Relaxed surfaces of TeVO4 (P21/c)

Miller indices refer to the conventional cell with roughly a = 4.3 Å, b = 13.5 Å, c = 5.4 Å, beta = 91.7°. A slab's termination, or an adsorbate's site, needn't be the most stable one. Unless it was free, the lattice is the bulk crystal's, which may come from another functional.

A (010) slab (16 O, 4 Te and 4 V atoms, net moment 4 μB), relaxed in r2SCAN+D4:
24
Lattice="4.3453 0 0 -0.1106 5.4045 0 0 0 26.6921" pbc="T T F"
O 0.768 3.474 7.24
O 1.156 0.756 7.738
Te 4.246 2.071 8.109
V 1.356 4.563 8.748
O 2.973 4.468 8.85
O 0.78 2.837 9.679
O 0.875 0.114 10.357
O 3.014 1.764 11.146
V 1.399 1.81 11.224
Te 4.068 4.627 11.86
O 1.027 3.375 12.28
O 0.767 0.705 12.719
O 3.467 4.699 13.973
O 3.207 2.03 14.412
Te 0.167 0.777 14.832
O 1.22 3.64 15.546
V 2.836 3.594 15.468
O 3.36 5.29 16.335
O 3.454 2.568 17.013
O 1.262 0.936 17.842
V 2.878 0.842 17.944
Te -0.011 3.334 18.583
O 3.079 4.649 18.954
O 3.466 1.931 19.452

A (100) slab (48 O, 12 Te and 12 V atoms, net moment 12 μB), relaxed in r2SCAN+D4:
72
Lattice="5.4057 0 0 0 13.3983 0 0 0 29.3352" pbc="T T F"
O 3.754 2.095 7.074
O 1.051 4.604 7.074
V 3.651 2.119 8.633
V 0.948 4.58 8.633
O 2.075 1.056 9.08
O 4.778 5.643 9.08
O 5.351 3 9.29
O 2.648 3.699 9.29
O 4.727 0.625 9.486
O 2.024 6.074 9.486
Te 1.919 8.081 10.029
Te 4.622 12.017 10.029
Te 0.827 1.569 10.328
Te 3.53 5.13 10.328
O 3.498 7.408 10.897
O 2.831 9.746 10.901
O 0.129 10.351 10.901
O 0.796 12.689 10.897
O 0.691 7.798 11.383
O 3.394 12.3 11.383
O 3.645 2.245 11.608
O 0.942 4.454 11.608
V 4.496 8.891 11.651
V 1.793 11.206 11.651
V 3.546 2.156 13.213
V 0.844 4.543 13.213
O 4.345 8.991 13.254
O 1.642 11.107 13.254
O 1.979 1.08 13.559
O 4.681 5.619 13.559
O 5.25 2.994 13.817
O 2.547 3.705 13.817
O 4.616 0.644 13.911
O 1.913 6.055 13.911
Te 1.819 8.168 14.486
Te 4.522 11.929 14.486
Te 0.706 1.469 14.849
Te 3.408 5.23 14.849
O 3.314 7.343 15.424
O 0.612 12.754 15.424
O 2.681 9.693 15.519
O 5.383 10.405 15.519
O 0.546 7.78 15.776
O 3.249 12.318 15.776
O 3.586 2.292 16.081
O 0.883 4.408 16.081
V 4.384 8.855 16.122
V 1.681 11.242 16.122
V 3.435 2.192 17.684
V 0.732 4.507 17.684
O 4.286 8.944 17.728
O 1.583 11.153 17.728
O 1.834 1.098 17.952
O 4.537 5.601 17.952
O 4.432 0.709 18.438
O 5.099 3.047 18.434
O 2.396 3.652 18.434
O 1.729 5.99 18.438
Te 1.698 8.268 19.007
Te 4.4 11.829 19.007
Te 0.606 1.382 19.307
Te 3.309 5.318 19.307
O 3.204 7.324 19.849
O 0.501 12.773 19.849
O 2.579 9.699 20.045
O 5.282 10.398 20.045
O 0.45 7.755 20.255
O 3.152 12.342 20.255
V 4.28 8.818 20.702
V 1.577 11.279 20.702
O 4.176 8.794 22.261
O 1.474 11.304 22.261

A (110) slab (48 O, 12 Te and 12 V atoms, net moment 12 μB), relaxed in r2SCAN+D4:
72
Lattice="5.4057 0 0 0.0889 14.0851 0 0 0 27.2557" pbc="T T F"
O 3.796 4.524 7.012
Te 2.147 10.318 7.76
O 1.203 7.037 7.898
O 3.742 9.486 8.238
V 3.717 4.032 8.497
O 2.159 2.856 8.569
Te 4.686 0.25 8.676
O 2.954 11.835 8.71
O 4.807 2.326 8.803
O 0.264 12.418 8.927
O 0.947 9.848 9.072
O 0.045 4.657 9.349
V 1.057 6.391 9.332
V 4.663 10.8 9.343
O 2.725 5.295 9.642
O 0.837 0.561 9.738
Te 0.9 2.988 9.908
V 1.899 12.994 9.94
O 3.435 0.007 10.012
O 4.879 7.189 10.131
O 2.115 7.467 10.629
O 4.403 10.556 10.905
Te 3.61 6.326 11.144
O 3.764 3.076 11.334
O 1.752 12.387 11.415
Te 1.997 9.188 11.895
O 1.022 5.184 12.029
O 3.515 8.145 12.503
O 2.061 1.364 12.838
V 3.636 2.498 12.834
O 0.729 8.406 13.002
Te 4.683 12.73 13.045
O 4.687 0.842 13.119
O 2.872 10.337 13.367
O 0.167 10.977 13.546
V 0.93 4.768 13.585
O 5.327 3.108 13.71
V 4.565 9.317 13.671
O 2.622 3.748 13.889
O 0.808 13.243 14.136
Te 0.811 1.355 14.211
O 4.766 5.679 14.253
V 1.859 11.587 14.422
O 3.434 12.721 14.418
O 1.98 5.94 14.753
O 4.473 8.901 15.227
Te 3.497 4.897 15.361
O 3.743 1.698 15.84
O 1.73 11.009 15.922
Te 1.885 7.759 16.112
O 1.091 3.529 16.351
O 3.38 6.618 16.626
O 0.615 6.896 17.125
O 2.059 14.078 17.243
V 3.595 1.091 17.315
Te 4.594 11.097 17.348
O 4.657 13.524 17.517
O 2.769 8.79 17.613
V 0.832 3.285 17.912
V 4.437 7.695 17.924
O 5.45 9.429 17.907
O 4.548 4.237 18.184
O 5.231 1.667 18.328
O 2.54 2.25 18.546
O 0.687 11.759 18.452
Te 0.809 13.835 18.58
O 3.336 11.229 18.686
V 1.777 10.053 18.758
O 1.753 4.599 19.018
O 4.291 7.048 19.358
Te 3.347 3.767 19.495
O 1.698 9.561 20.244
